Relaxed point defects in Y4Ga2O9 (P21/c)

Each is one defect in a periodic cell, named by the atoms that it adds and removes. Nearby atoms may have rearranged, and its site needn't be the most stable one. Unless it was free, the lattice is the bulk crystal's, which may come from another functional.

One interstitial Ga atom (Ga17O72Y32, charge +3), relaxed in r2SCAN:
121
Lattice="-3.8695 0 -10.7663 7.3795 -10.5874 0.0032 -7.3795 -10.5874 -0.0032" pbc="T T T"
Ga -4.768 -6.12 -10.676
O -4.438 -13.337 -10.475
O -4.548 -2.777 -10.382
O -8.802 -13.487 -10.285
O -1.313 -13.385 -10.254
Y 0.785 -11.969 -10.091
Y -6.561 -11.833 -10.066
Y -2.955 -11.79 -9.836
Y -2.995 -1.282 -9.811
O -4.792 -10.42 -9.665
O -8.479 -7.939 -9.691
Ga 0.619 -7.108 -9.65
O -8.449 -10.689 -9.625
O -1 -10.655 -9.597
O 2.538 -10.517 -9.599
O -1.086 -7.892 -9.64
Ga -2.784 -17.73 -9.455
Ga -6.883 -7.143 -9.529
O -6.209 -5.421 -9.542
O -3.34 -5.441 -9.463
Ga -2.702 -7.158 -9.377
O -2.82 -15.943 -9.174
O -6.678 -15.983 -9.029
Y -4.716 -14.817 -8.677
Y -1.025 -3.979 -8.398
Y -1.239 -14.552 -8.339
O -6.413 -13.335 -8.332
Y -4.763 -4.1 -8.347
O 0.875 -13.352 -8.244
O 1.064 -8.041 -8.125
O -3.195 -13.327 -8.043
O -6.356 -7.94 -8
O -3.119 -2.76 -8.019
O -3.078 -18.609 -7.863
Y -8.425 -9.383 -7.766
Y -0.978 -9.377 -7.751
O -3.073 -7.983 -7.806
Y -4.783 -9.47 -7.556
Y 2.599 -9.513 -7.534
O -6.632 -10.654 -7.188
O -2.855 -10.654 -7.178
O 4.541 -10.678 -7.12
O 0.731 -10.64 -6.979
Ga -6.687 -12.399 -6.741
Ga 0.611 -12.405 -6.658
O -0.996 -15.966 -6.617
O -4.652 -15.788 -6.576
O -1.16 -5.369 -6.641
O -0.993 -2.556 -6.569
O -1.081 -13.137 -6.515
Ga -2.762 -12.348 -6.522
Ga -2.689 -1.788 -6.501
Y 0.857 -6.53 -6.391
O -4.695 -5.256 -6.426
Y -2.879 -17.227 -6.055
Y -6.548 -6.628 -6.099
Y -2.882 -6.658 -5.989
O -0.836 -18.742 -5.871
O -0.787 -8.089 -5.876
O 2.354 -8.055 -5.683
O -5.049 -8.198 -5.622
O 1.168 -13.128 -5.081
O -6.156 -13.023 -5.13
O -3.106 -12.994 -4.858
O -3.067 -2.541 -4.882
Y -0.991 -3.95 -4.774
Y -0.955 -14.537 -4.701
Y -4.682 -14.59 -4.529
Y 2.653 -14.659 -4.354
O -2.757 -15.798 -4.261
O 0.804 -5.352 -4.335
Ga -1.177 -19.423 -4.208
O -2.838 -18.58 -4.163
O 0.778 -15.982 -4.168
Ga -1.126 -8.769 -4.218
O -2.842 -8.035 -4.172
O -2.733 -5.243 -4.18
Ga 2.865 -8.774 -4.085
Ga -4.527 -8.782 -3.99
O -8.441 -10.568 -3.667
O 2.791 -10.545 -3.747
O -4.626 -10.504 -3.494
O -1.024 -10.445 -3.494
Y -6.483 -11.717 -3.244
Y 0.917 -11.669 -3.234
Y -2.864 -11.818 -2.957
Y 4.507 -11.842 -3.024
O -0.785 -13.154 -2.91
O -0.738 -2.658 -2.927
O -0.616 -18.489 -2.722
O -4.95 -13.198 -2.691
O -0.678 -7.777 -2.725
O 2.412 -13.135 -2.645
O 2.495 -7.92 -2.47
Y -2.727 -17.094 -2.386
O -4.8 -7.832 -2.403
Y -2.836 -6.552 -2.424
Y 0.972 -6.364 -2.373
Y 0.826 -16.962 -2.073
O 2.795 -15.774 -1.81
O 2.846 -5.239 -1.768
O -1.039 -15.813 -1.592
O -0.907 -5.216 -1.52
Ga -1.115 -14.024 -1.306
Ga -1.069 -3.38 -1.28
Ga -4.462 -14.1 -1.166
O 4.593 -13.322 -1.219
O 4.561 -10.575 -1.161
Ga 2.901 -14.08 -1.139
O -2.801 -13.242 -1.132
O -6.499 -10.765 -1.124
O 0.985 -10.628 -1.127
O -2.829 -10.43 -1.122
Y -0.874 -9.366 -1.024
Y -0.922 -19.963 -0.919
Y -4.788 -9.406 -0.747
Y 2.836 -9.324 -0.705
O 4.823 -7.814 -0.533
O -2.236 -7.518 -0.407
O 0.548 -18.423 -0.278
O 0.393 -7.556 -0.253

One interstitial Ga atom (Ga17O72Y32, charge +1), loosely relaxed in r2SCAN:
121
Lattice="-3.8695 0 -10.7663 7.3795 -10.5874 0.0032 -7.3795 -10.5874 -0.0032" pbc="T T T"
Ga -4.843 -6.123 -10.751
O -4.433 -13.345 -10.486
O -4.453 -2.84 -10.466
O -8.729 -13.436 -10.266
O -1.305 -13.405 -10.249
Y 0.792 -11.969 -10.089
Y -6.588 -11.869 -10.078
Y -2.952 -11.817 -9.812
Y -2.975 -1.294 -9.828
O -4.801 -10.449 -9.662
O -8.459 -7.897 -9.662
O -8.438 -10.666 -9.629
O -0.994 -10.67 -9.614
O 2.565 -10.518 -9.637
O -1.106 -7.909 -9.643
Ga 0.589 -7.101 -9.638
Ga -2.768 -17.707 -9.465
Ga -6.849 -7.036 -9.476
Ga -2.719 -7.088 -9.354
O -2.837 -15.925 -9.185
O -6.66 -15.975 -9.035
Y -4.706 -14.801 -8.659
O -2.737 -5.403 -8.699
O -6.842 -5.433 -8.579
Y -4.74 -4.235 -8.501
Y -1.054 -4.024 -8.372
Y -1.172 -14.621 -8.315
O -6.37 -13.296 -8.324
O 0.98 -13.3 -8.286
O -6.353 -8.088 -8.074
O 1.075 -8.033 -8.128
O -3.218 -13.302 -8.034
O -3.236 -2.692 -8.036
O -3.098 -18.582 -7.875
Y -8.395 -9.36 -7.768
Y -0.989 -9.37 -7.757
O -3.081 -8.063 -7.832
Y 2.612 -9.511 -7.557
Y -4.788 -9.498 -7.51
O -2.817 -10.664 -7.163
O -6.658 -10.648 -7.094
O 4.549 -10.634 -7.073
O 0.744 -10.632 -7.013
Ga -6.723 -12.405 -6.741
Ga 0.666 -12.409 -6.696
O -4.648 -15.775 -6.563
O -1.035 -2.553 -6.591
O -1.027 -13.146 -6.53
Ga -2.708 -12.36 -6.531
O -0.987 -5.317 -6.504
Ga -2.732 -1.778 -6.525
O -1.185 -15.91 -6.449
Y 0.89 -6.537 -6.369
O -4.691 -5.198 -6.44
Y -6.591 -6.512 -6.325
Y -2.851 -6.521 -6.165
Y -2.903 -17.238 -6.022
O -0.853 -18.675 -5.9
O -0.733 -8.094 -5.903
O -5.162 -8.131 -5.668
O 2.384 -8.076 -5.678
O 1.198 -13.053 -5.08
O -6.208 -13.04 -5.12
O -3.073 -13.011 -4.866
O -3.053 -2.503 -4.875
Y -1.004 -14.539 -4.675
Y -0.959 -3.917 -4.745
Y -4.691 -14.57 -4.545
Y 2.644 -14.622 -4.417
Ga -1.16 -8.761 -4.262
O -2.857 -7.988 -4.319
O 0.869 -5.351 -4.306
O -2.755 -5.207 -4.26
Ga -1.136 -19.374 -4.236
O 0.773 -15.948 -4.228
O -2.83 -15.791 -4.178
O -2.82 -18.579 -4.136
Ga 2.895 -8.784 -4.08
Ga -4.54 -8.747 -4.091
O -8.413 -10.512 -3.652
O -4.592 -10.504 -3.664
O 2.811 -10.546 -3.73
O -1.044 -10.455 -3.585
Y -6.459 -11.672 -3.256
Y 0.916 -11.645 -3.248
Y -2.852 -11.786 -2.99
Y 4.532 -11.837 -3.024
O -0.775 -13.112 -2.904
O -0.742 -2.579 -2.922
O -0.62 -18.456 -2.723
O -4.964 -13.195 -2.684
O -0.709 -7.815 -2.727
O 2.406 -13.118 -2.64
O 2.511 -7.924 -2.473
O -4.804 -7.847 -2.473
Y -2.842 -6.549 -2.538
Y -2.734 -17.093 -2.357
Y 0.978 -6.383 -2.381
Y 0.845 -16.945 -2.151
O 2.809 -15.773 -1.827
O 2.819 -5.261 -1.654
O -0.958 -5.245 -1.733
O -1.019 -15.792 -1.645
Ga -1.103 -14.011 -1.322
Ga -1.067 -3.432 -1.336
Ga -4.459 -14.093 -1.157
O 4.606 -13.336 -1.206
O -2.794 -13.24 -1.17
O -6.442 -10.702 -1.15
O 4.573 -10.562 -1.167
Ga 2.896 -14.075 -1.149
O 0.964 -10.597 -1.123
O -2.819 -10.419 -1.142
Y -0.881 -9.336 -0.968
Y -0.9 -19.941 -0.945
Y -4.743 -9.304 -0.707
Y 2.834 -9.313 -0.694
O 4.837 -7.811 -0.515
O -2.387 -7.491 -0.457
O 0.59 -18.4 -0.309
O 0.451 -7.486 -0.278

One interstitial Ga atom (Ga17O72Y32, charge +2, atomic moments summing to 0.8 μB), loosely relaxed in r2SCAN:
121
Lattice="-3.8695 0 -10.7663 7.3795 -10.5874 0.0032 -7.3795 -10.5874 -0.0032" pbc="T T T"
Ga -4.817 -6.202 -10.753
O -4.426 -13.358 -10.493
O -4.484 -2.848 -10.432
O -8.73 -13.42 -10.281
O -1.309 -13.382 -10.265
Y 0.782 -11.983 -10.088
Y -6.596 -11.88 -10.067
Y -2.956 -11.822 -9.816
Y -2.994 -1.298 -9.801
O -4.801 -10.436 -9.671
O -8.501 -7.97 -9.677
O -8.455 -10.687 -9.63
O -0.995 -10.674 -9.597
O 2.541 -10.526 -9.616
O -1.086 -7.935 -9.633
Ga 0.607 -7.121 -9.638
Ga -2.799 -17.742 -9.455
Ga -6.957 -7.053 -9.483
Ga -2.662 -7.089 -9.346
O -2.824 -15.958 -9.17
O -6.767 -5.278 -9.144
O -6.663 -16.001 -9.012
O -2.808 -5.321 -9.036
Y -4.701 -14.811 -8.669
Y -4.742 -4.203 -8.474
Y -1.15 -14.623 -8.371
Y -1.072 -4.033 -8.404
O -6.381 -13.326 -8.335
O 0.983 -13.296 -8.258
O -3.209 -13.318 -8.052
O 1.073 -8.054 -8.12
O -6.36 -7.968 -8.033
O -3.214 -2.723 -8.022
O -3.098 -18.607 -7.856
Y -8.419 -9.387 -7.763
O -3.074 -8.013 -7.82
Y -0.989 -9.386 -7.74
Y -4.79 -9.475 -7.56
Y 2.599 -9.525 -7.529
O -6.642 -10.654 -7.162
O -2.847 -10.658 -7.163
O 4.546 -10.661 -7.095
O 0.729 -10.629 -6.949
Ga -6.708 -12.409 -6.759
Ga 0.649 -12.41 -6.674
O -4.644 -15.787 -6.565
O -1.044 -13.158 -6.557
O -1.075 -5.356 -6.562
O -1.02 -2.561 -6.598
O -1.066 -15.962 -6.543
Ga -2.725 -12.367 -6.547
O -4.7 -5.252 -6.452
Ga -2.715 -1.792 -6.518
Y 0.873 -6.536 -6.392
Y -6.56 -6.598 -6.167
Y -2.86 -6.612 -6.056
Y -2.881 -17.236 -6.04
O -0.846 -18.726 -5.882
O -0.766 -8.09 -5.873
O 2.362 -8.067 -5.674
O -5.1 -8.191 -5.637
O 1.163 -13.106 -5.069
O -6.188 -13.03 -5.135
O -3.075 -13.003 -4.872
O -3.06 -2.531 -4.882
Y -0.975 -3.936 -4.781
Y -0.973 -14.533 -4.715
Y -4.683 -14.574 -4.553
Y 2.647 -14.639 -4.396
O 0.838 -5.349 -4.324
Ga -1.167 -19.418 -4.222
O 0.784 -15.975 -4.194
O -2.788 -15.794 -4.229
Ga -1.138 -8.762 -4.22
O -2.852 -8.019 -4.233
O -2.749 -5.23 -4.215
O -2.832 -18.583 -4.145
Ga 2.876 -8.784 -4.081
Ga -4.532 -8.779 -4.027
O -8.439 -10.566 -3.685
O 2.799 -10.552 -3.741
O -4.614 -10.508 -3.539
O -1.03 -10.445 -3.512
Y -6.48 -11.704 -3.255
Y 0.916 -11.663 -3.237
Y -2.854 -11.81 -2.978
Y 4.514 -11.849 -3.027
O -0.777 -13.144 -2.919
O -0.739 -2.638 -2.935
O -0.609 -18.498 -2.727
O -4.958 -13.202 -2.696
O -0.708 -7.791 -2.695
O 2.417 -13.133 -2.648
O 2.493 -7.93 -2.469
Y -2.863 -6.553 -2.483
Y -2.731 -17.095 -2.376
O -4.803 -7.844 -2.428
Y 0.985 -6.371 -2.394
Y 0.826 -16.967 -2.106
O 2.792 -15.781 -1.818
O 2.833 -5.251 -1.71
O -1.035 -15.815 -1.617
O -0.945 -5.247 -1.611
Ga -1.104 -14.028 -1.325
Ga -1.066 -3.413 -1.318
Ga -4.461 -14.092 -1.163
O 4.605 -13.338 -1.215
O -2.791 -13.248 -1.168
O 4.56 -10.577 -1.165
Ga 2.902 -14.086 -1.145
O -6.491 -10.752 -1.133
O 0.973 -10.617 -1.12
O -2.827 -10.431 -1.126
Y -0.878 -9.378 -0.988
Y -0.925 -19.961 -0.926
Y -4.782 -9.386 -0.74
Y 2.834 -9.326 -0.694
O 4.82 -7.816 -0.528
O -2.33 -7.471 -0.394
O 0.544 -18.417 -0.293
O 0.442 -7.502 -0.244

O in place of one Y atom (Ga16O73Y31, charge +1, atomic moments summing to 1.7 μB), loosely relaxed in r2SCAN:
120
Lattice="-3.8695 0 -10.7663 7.3795 -10.5874 0.0032 -7.3795 -10.5874 -0.0032" pbc="T T T"
O -4.49 -13.395 -10.479
O -4.482 -2.794 -10.475
O -8.674 -13.384 -10.254
O -1.277 -13.312 -10.206
Y -6.606 -11.929 -10.129
Y 0.979 -12.051 -9.921
O -0.938 -10.56 -9.942
Y -2.904 -1.257 -9.866
Y -3.059 -11.887 -9.798
O 2.592 -10.505 -9.703
O -8.384 -10.649 -9.602
O -4.849 -10.494 -9.597
O -1.072 -7.85 -9.572
Ga -6.757 -7.096 -9.609
Ga 0.592 -7.087 -9.618
O -8.44 -7.887 -9.508
Ga -2.747 -17.716 -9.432
Ga -2.727 -7.108 -9.42
O -2.855 -15.933 -9.209
O -6.663 -5.365 -9.08
O -6.676 -15.967 -8.966
O -2.794 -5.344 -9.011
Y -4.734 -14.845 -8.621
Y -4.682 -4.287 -8.603
Y -1.12 -14.719 -8.403
Y -1.076 -4.069 -8.372
O 1.008 -13.426 -8.261
O -6.368 -13.288 -8.306
O -3.211 -13.384 -8.062
O -6.242 -8.007 -8.09
O 1.07 -8.026 -8.085
O -3.243 -2.697 -8.072
O -3.135 -18.59 -7.853
Y -0.994 -9.246 -7.788
O -3.065 -8.026 -7.824
Y -8.37 -9.371 -7.738
Y -4.758 -9.505 -7.523
Y 2.601 -9.5 -7.543
O -2.728 -10.76 -7.42
O 0.675 -10.767 -7.425
O 4.554 -10.641 -7.108
O -6.631 -10.626 -6.979
Ga 0.63 -12.451 -6.73
Ga -6.722 -12.412 -6.718
O -1.105 -16.01 -6.552
O -1.033 -13.236 -6.587
Ga -2.697 -12.41 -6.587
O -1.039 -2.579 -6.582
Ga -2.722 -1.791 -6.567
O -4.667 -15.823 -6.513
O -1.068 -5.365 -6.512
O -4.692 -5.218 -6.509
Y -6.535 -6.581 -6.272
Y 0.855 -6.552 -6.287
Y -2.913 -17.264 -6.004
Y -2.889 -6.608 -6.046
O -0.779 -8.141 -5.902
O -0.782 -18.746 -5.844
O -5.01 -8.091 -5.666
O 2.343 -8.149 -5.68
O -6.236 -13.077 -5.092
O 1.199 -13.035 -5.124
O -3.106 -13.044 -4.927
O -3.092 -2.451 -4.898
Y -1.025 -14.596 -4.716
Y -0.962 -3.972 -4.708
Y -4.734 -14.618 -4.477
Y 2.646 -14.622 -4.47
Ga -1.161 -19.367 -4.171
O -2.845 -18.617 -4.156
O 0.805 -15.95 -4.242
O -2.818 -15.823 -4.196
Ga -1.154 -8.806 -4.228
O -2.818 -7.975 -4.185
O 0.804 -5.369 -4.24
O -2.816 -5.199 -4.227
Ga -4.51 -8.737 -4.037
Ga 2.817 -8.747 -4.003
O -1.072 -10.584 -3.866
O -4.608 -10.519 -3.754
O 2.734 -10.538 -3.763
O -1.133 -21.026 -3.353
Y 0.858 -11.678 -3.288
Y -6.474 -11.66 -3.228
Y 4.433 -11.83 -3.098
O -0.781 -13.189 -2.963
Y -2.857 -11.793 -3.047
O -0.803 -2.541 -2.947
O -0.608 -18.402 -2.717
O -4.994 -13.168 -2.671
O 2.431 -13.135 -2.679
O -0.637 -7.935 -2.694
O 2.491 -7.702 -2.559
O -4.848 -7.821 -2.469
Y -2.782 -6.492 -2.369
Y -2.844 -17.139 -2.317
Y 0.856 -16.898 -2.123
Y 0.846 -6.377 -2.099
O -1.036 -15.81 -1.653
O 2.825 -15.731 -1.684
O -1.077 -5.182 -1.698
O 2.788 -5.22 -1.627
Ga -1.116 -14.039 -1.353
Ga -1.133 -3.416 -1.354
Ga -4.47 -14.07 -1.152
O -2.794 -13.261 -1.231
O 4.597 -13.107 -1.171
O -2.803 -10.494 -1.192
Ga 2.926 -13.994 -1.12
O 0.632 -10.964 -1.142
O -6.379 -10.674 -1.138
O 4.24 -10.358 -0.98
Y -0.792 -19.843 -0.948
Y -0.899 -9.282 -0.847
Y -4.602 -9.217 -0.66
O -2.614 -7.782 -0.516
O 3.05 -9.982 -0.442
O 5.137 -7.633 -0.434
O 0.703 -18.408 -0.307
O 0.295 -7.554 -0.176

O in place of one Y atom (Ga16O73Y31, charge -1), loosely relaxed in r2SCAN:
120
Lattice="-3.8695 0 -10.7663 7.3795 -10.5874 0.0032 -7.3795 -10.5874 -0.0032" pbc="T T T"
O -4.468 -13.451 -10.497
O -4.48 -2.811 -10.488
O -8.686 -13.385 -10.249
O -1.275 -13.373 -10.24
Y -6.597 -11.911 -10.134
Y 0.939 -12.061 -10.023
Y -3.015 -11.854 -9.965
O -0.871 -10.606 -9.876
Y -2.927 -1.246 -9.861
O -8.397 -10.651 -9.601
O -4.843 -10.509 -9.582
O 2.594 -10.525 -9.613
Ga -6.74 -7.091 -9.618
Ga 0.586 -7.084 -9.606
O -8.429 -7.876 -9.477
O -1.09 -7.772 -9.49
Ga -2.736 -17.707 -9.409
Ga -2.768 -7.099 -9.422
O -2.85 -15.927 -9.17
O -6.659 -5.36 -9.057
O -2.814 -5.324 -8.982
O -6.667 -15.97 -8.888
Y -4.719 -14.808 -8.612
Y -4.693 -4.251 -8.577
Y -1.127 -14.68 -8.384
Y -1.078 -4.069 -8.361
O 0.989 -13.362 -8.264
O -6.374 -13.268 -8.308
O -3.193 -13.331 -8.094
O -6.224 -8.006 -8.105
O 1.109 -8.046 -8.097
O -3.253 -2.662 -8.052
O -3.132 -18.593 -7.841
Y -0.983 -9.254 -7.818
O -3.102 -8.018 -7.821
Y -8.372 -9.365 -7.733
Y -4.744 -9.518 -7.527
Y 2.601 -9.515 -7.48
O -2.723 -10.703 -7.319
O 0.692 -10.696 -7.197
O 4.582 -10.629 -7.057
O -6.641 -10.623 -6.983
Ga -6.731 -12.406 -6.711
Ga 0.624 -12.431 -6.691
O -1.04 -13.229 -6.565
Ga -2.701 -12.39 -6.589
O -1.042 -2.583 -6.578
O -1.111 -15.996 -6.548
O -4.656 -15.793 -6.512
O -1.077 -5.346 -6.507
O -4.691 -5.203 -6.514
Ga -2.716 -1.782 -6.531
Y -6.532 -6.566 -6.303
Y 0.865 -6.53 -6.333
Y -2.885 -6.61 -6.066
Y -2.921 -17.261 -5.995
O -0.793 -18.71 -5.863
O -0.785 -8.092 -5.926
O -5.036 -8.092 -5.672
O 2.356 -8.098 -5.658
O -6.239 -13.078 -5.093
O 1.182 -13.085 -5.104
O -3.134 -13.052 -4.938
O -3.095 -2.48 -4.879
Y -1.018 -14.609 -4.691
Y -0.966 -3.978 -4.686
Y -4.749 -14.628 -4.464
Y 2.631 -14.638 -4.448
O 0.8 -15.996 -4.264
Ga -1.15 -8.812 -4.273
Ga -1.164 -19.412 -4.209
O -2.836 -15.829 -4.202
O -2.823 -7.992 -4.212
O 0.793 -5.375 -4.249
O -2.817 -5.218 -4.237
O -2.831 -18.622 -4.146
Ga -4.516 -8.752 -4.062
Ga 2.817 -8.741 -3.983
O -1.102 -10.59 -3.932
O -4.619 -10.532 -3.786
O 2.734 -10.541 -3.811
O -8.513 -10.559 -3.646
Y -6.496 -11.649 -3.232
Y 0.835 -11.644 -3.239
Y -2.858 -11.792 -3.057
Y 4.418 -11.811 -3.073
O -0.827 -13.16 -2.988
O -0.772 -2.554 -2.923
O -0.582 -18.544 -2.702
O -4.988 -13.15 -2.67
O 2.399 -13.141 -2.668
O -0.633 -7.969 -2.72
O 2.499 -7.694 -2.552
O -4.847 -7.854 -2.487
Y -2.786 -6.527 -2.398
Y -2.877 -17.149 -2.312
Y 0.829 -16.958 -2.162
Y 0.842 -6.418 -2.081
O -1.02 -15.782 -1.81
O 2.79 -15.775 -1.752
O -1.085 -5.215 -1.749
O 2.77 -5.204 -1.634
Ga -1.114 -14.033 -1.38
Ga -1.118 -3.462 -1.362
Ga -4.479 -14.057 -1.152
O -2.797 -13.265 -1.215
O 4.593 -13.232 -1.211
O 0.528 -10.969 -1.184
O -2.834 -10.489 -1.195
Ga 2.907 -14.053 -1.15
O -6.433 -10.666 -1.136
O 4.476 -10.504 -1.029
Y -0.853 -19.821 -0.825
Y -0.878 -9.297 -0.84
Y -4.622 -9.2 -0.649
O -2.663 -7.78 -0.533
O -2.193 -18.104 -0.421
O 0.729 -18.389 -0.289
O 3.412 -9.783 -0.279
O 0.213 -7.507 -0.152

O in place of one Y atom (Ga16O73Y31, charge -3), loosely relaxed in r2SCAN:
120
Lattice="-3.8695 0 -10.7663 7.3795 -10.5874 0.0032 -7.3795 -10.5874 -0.0032" pbc="T T T"
O -4.547 -13.44 -10.501
O -4.417 -2.8 -10.526
O -1.48 -13.533 -10.392
O -8.665 -13.353 -10.252
Y 0.822 -11.862 -10.182
Y -6.579 -11.912 -10.148
Y -2.983 -11.874 -10.033
O -1.043 -10.522 -9.893
Y -2.943 -1.227 -9.841
O -8.385 -10.627 -9.621
O -4.805 -10.5 -9.594
Ga -6.738 -7.053 -9.642
Ga 0.606 -7.086 -9.594
O 2.589 -10.492 -9.547
O -8.425 -7.841 -9.517
Ga -2.735 -7.099 -9.451
Ga -2.726 -17.648 -9.42
O -1.06 -7.775 -9.439
O -2.849 -15.878 -9.11
O -6.675 -5.316 -9.079
O -2.813 -5.326 -8.988
O -6.643 -15.958 -8.894
O -1.033 -11.483 -8.717
Y -4.717 -14.756 -8.594
Y -4.699 -4.188 -8.624
Y -1.111 -14.558 -8.428
Y -1.08 -4.048 -8.376
O -6.405 -13.251 -8.314
O 1.037 -13.282 -8.319
O -3.295 -13.185 -8.054
O -6.241 -7.969 -8.126
O 1.16 -8.037 -8.097
O -3.207 -2.673 -8.058
O -3.096 -18.563 -7.854
O -3.125 -8.012 -7.863
Y -1.003 -9.355 -7.778
Y -8.371 -9.331 -7.769
Y -4.759 -9.494 -7.521
Y 2.635 -9.498 -7.449
O 4.606 -10.638 -7.119
O -6.659 -10.595 -7.038
O 0.803 -10.583 -6.851
O -2.86 -10.506 -6.818
Ga -6.743 -12.366 -6.718
Ga 0.641 -12.381 -6.746
O -1.115 -15.913 -6.589
O -1.056 -13.138 -6.61
O -1.026 -2.586 -6.573
O -4.658 -15.758 -6.515
Ga -2.719 -12.294 -6.544
O -1.059 -5.332 -6.532
O -4.69 -5.193 -6.55
Ga -2.696 -1.772 -6.524
Y 0.877 -6.525 -6.361
Y -6.55 -6.517 -6.349
Y -2.875 -6.585 -6.143
Y -2.887 -17.243 -5.985
O -0.85 -18.629 -5.918
O -0.752 -8.073 -5.937
O -5.128 -8.09 -5.667
O 2.463 -8.009 -5.653
O 1.126 -13.152 -5.152
O -6.193 -13.022 -5.117
O -3.076 -13.082 -4.905
O -3.097 -2.523 -4.913
Y -1.011 -14.539 -4.752
Y -0.993 -3.965 -4.699
Y -4.746 -14.595 -4.504
Y 2.634 -14.644 -4.461
Ga -1.121 -19.472 -4.291
O 0.765 -15.997 -4.313
Ga -1.172 -8.815 -4.313
O -2.844 -7.998 -4.305
O 0.793 -5.344 -4.265
O -2.799 -5.242 -4.294
O -2.842 -15.818 -4.189
O -2.753 -18.613 -4.06
O -8.459 -10.69 -4.103
Ga -4.531 -8.761 -4.094
Ga 2.878 -8.726 -3.991
O -1.105 -10.578 -3.902
O 2.767 -10.518 -3.844
O -4.62 -10.529 -3.74
Y 0.867 -11.634 -3.311
Y -6.526 -11.615 -3.24
Y -2.85 -11.78 -3.061
O -0.79 -13.167 -2.986
Y 4.505 -11.768 -3.046
O -0.789 -2.545 -2.934
O -0.345 -18.782 -2.787
O -0.688 -7.938 -2.752
O -5.034 -13.162 -2.686
O 2.423 -13.108 -2.742
O 2.466 -7.657 -2.6
O -4.779 -7.859 -2.499
Y -2.777 -6.554 -2.463
Y -2.946 -17.109 -2.287
Y 0.823 -17.019 -2.245
Y 0.806 -6.393 -2.119
O 2.758 -15.789 -1.964
O -1.017 -15.818 -1.804
O -1.101 -5.199 -1.795
O 2.732 -5.2 -1.574
Ga -1.119 -14.057 -1.398
Ga -1.133 -3.447 -1.362
Ga 2.871 -14.108 -1.265
O -2.81 -13.276 -1.268
O 0.52 -10.957 -1.262
O 4.99 -10.674 -1.255
Ga -4.512 -14.028 -1.16
O 4.547 -13.338 -1.178
O -2.808 -10.479 -1.193
O -6.4 -10.65 -1.11
Y -0.852 -9.293 -0.858
Y -0.865 -19.836 -0.805
Y -4.617 -9.19 -0.666
O -2.635 -7.75 -0.549
O -2.232 -18.102 -0.448
O 0.747 -18.303 -0.31
O 0.252 -7.495 -0.195

O in place of one Y atom (Ga16O73Y31, charge -5), loosely relaxed in r2SCAN:
120
Lattice="-3.8695 0 -10.7663 7.3795 -10.5874 0.0032 -7.3795 -10.5874 -0.0032" pbc="T T T"
O -4.384 -13.336 -10.488
O -4.423 -2.899 -10.494
O -8.684 -13.413 -10.258
O -1.269 -13.231 -10.338
Y 0.731 -12.052 -10.103
O -3.37 -16.132 -10.001
Y -6.572 -11.818 -9.916
Y -2.987 -1.299 -9.909
O -8.55 -10.607 -9.783
O -4.721 -10.488 -9.658
O 2.576 -10.512 -9.675
O -8.43 -7.797 -9.692
Ga 0.634 -7.095 -9.658
Ga -2.794 -17.764 -9.609
Y -2.855 -11.904 -9.604
O -0.893 -10.616 -9.635
O -1.065 -7.872 -9.589
Ga -6.681 -7.174 -9.643
Ga -2.76 -7.112 -9.407
O -6.67 -15.967 -9.098
O -2.766 -5.343 -9.04
O -6.207 -5.622 -8.887
Y -4.603 -14.855 -8.707
Y -4.662 -4.174 -8.531
Y -1.007 -4.013 -8.366
O -6.34 -13.445 -8.314
O 1.263 -13.105 -8.236
O -6.347 -8.186 -8.117
O 1.148 -8.002 -8.134
O -3.043 -2.699 -8.068
O -3.101 -18.54 -7.948
O -3.409 -13.275 -7.946
Y -8.386 -9.336 -7.919
Y -0.954 -9.366 -7.786
O -3.124 -7.993 -7.818
O -6.829 -10.839 -7.686
Y 2.619 -9.542 -7.585
O -2.643 -10.684 -7.458
Y -4.771 -9.67 -7.495
O 4.57 -10.62 -7.095
O 0.762 -10.581 -6.953
Ga -6.385 -12.405 -6.721
Ga 0.535 -12.397 -6.721
O -4.599 -15.883 -6.568
O -0.875 -2.499 -6.568
Ga -2.569 -1.76 -6.554
Y -6.506 -6.531 -6.471
O -1.011 -5.36 -6.539
O -4.594 -5.218 -6.454
O -1.035 -16.045 -6.424
Ga -3.007 -12.283 -6.449
O -1.17 -12.856 -6.318
Y 0.929 -6.571 -6.33
O -4.794 -11.464 -6.16
Y -2.789 -17.246 -6.062
Y -2.824 -6.606 -6.065
O -0.768 -18.784 -5.958
O -0.76 -8.094 -5.89
O -5.131 -8.196 -5.655
O 2.366 -8.155 -5.689
O 1.188 -13.135 -5.136
O -6.304 -13.327 -5.043
O -2.994 -2.522 -4.928
Y -1.002 -14.508 -4.825
Y -0.902 -3.933 -4.769
O -3.08 -13.17 -4.736
Y -4.68 -14.705 -4.461
Y 2.65 -14.68 -4.446
Ga -1.077 -19.396 -4.273
O -2.787 -18.66 -4.209
O 0.858 -15.976 -4.175
O -2.801 -15.898 -4.23
Ga -1.133 -8.817 -4.25
O -2.828 -8.041 -4.24
O 0.863 -5.499 -4.247
O -2.736 -5.248 -4.218
Ga 2.903 -8.818 -4.087
Ga -4.54 -8.745 -4.045
O 2.83 -10.599 -3.815
O -8.353 -10.539 -3.684
O -1.043 -10.537 -3.658
Y -6.4 -11.758 -3.33
Y 0.935 -11.705 -3.275
O -4.558 -10.409 -3.284
Y 4.54 -11.893 -3.032
O -0.721 -13.165 -2.89
Y -2.796 -11.886 -2.936
O -0.74 -2.596 -2.922
O -0.622 -18.459 -2.746
O 2.472 -13.167 -2.694
O -0.63 -7.909 -2.737
O -4.965 -13.248 -2.636
O 2.558 -7.926 -2.497
O -4.819 -7.75 -2.501
Y -2.721 -17.157 -2.411
Y -2.754 -6.537 -2.392
Y 0.883 -6.432 -2.16
Y 0.843 -16.923 -2.02
O -1.089 -15.808 -1.748
O 2.84 -15.79 -1.734
O -0.971 -5.288 -1.685
O 2.837 -5.285 -1.685
Ga -1.062 -3.521 -1.351
Ga -1.059 -14.053 -1.292
O 4.632 -13.377 -1.24
O -6.505 -10.865 -1.231
O 1.03 -10.632 -1.234
O 4.535 -10.589 -1.231
Ga -4.414 -14.136 -1.116
Ga 2.896 -14.08 -1.117
O -2.757 -13.324 -1.144
O -2.733 -10.583 -1.093
Y -0.895 -20.057 -1.016
Y -4.679 -9.368 -0.86
Y -0.835 -9.4 -0.902
Y 2.768 -9.308 -0.663
O -2.485 -7.823 -0.562
O 4.879 -7.843 -0.525
O 0.706 -18.702 -0.402
O 0.603 -7.771 -0.272
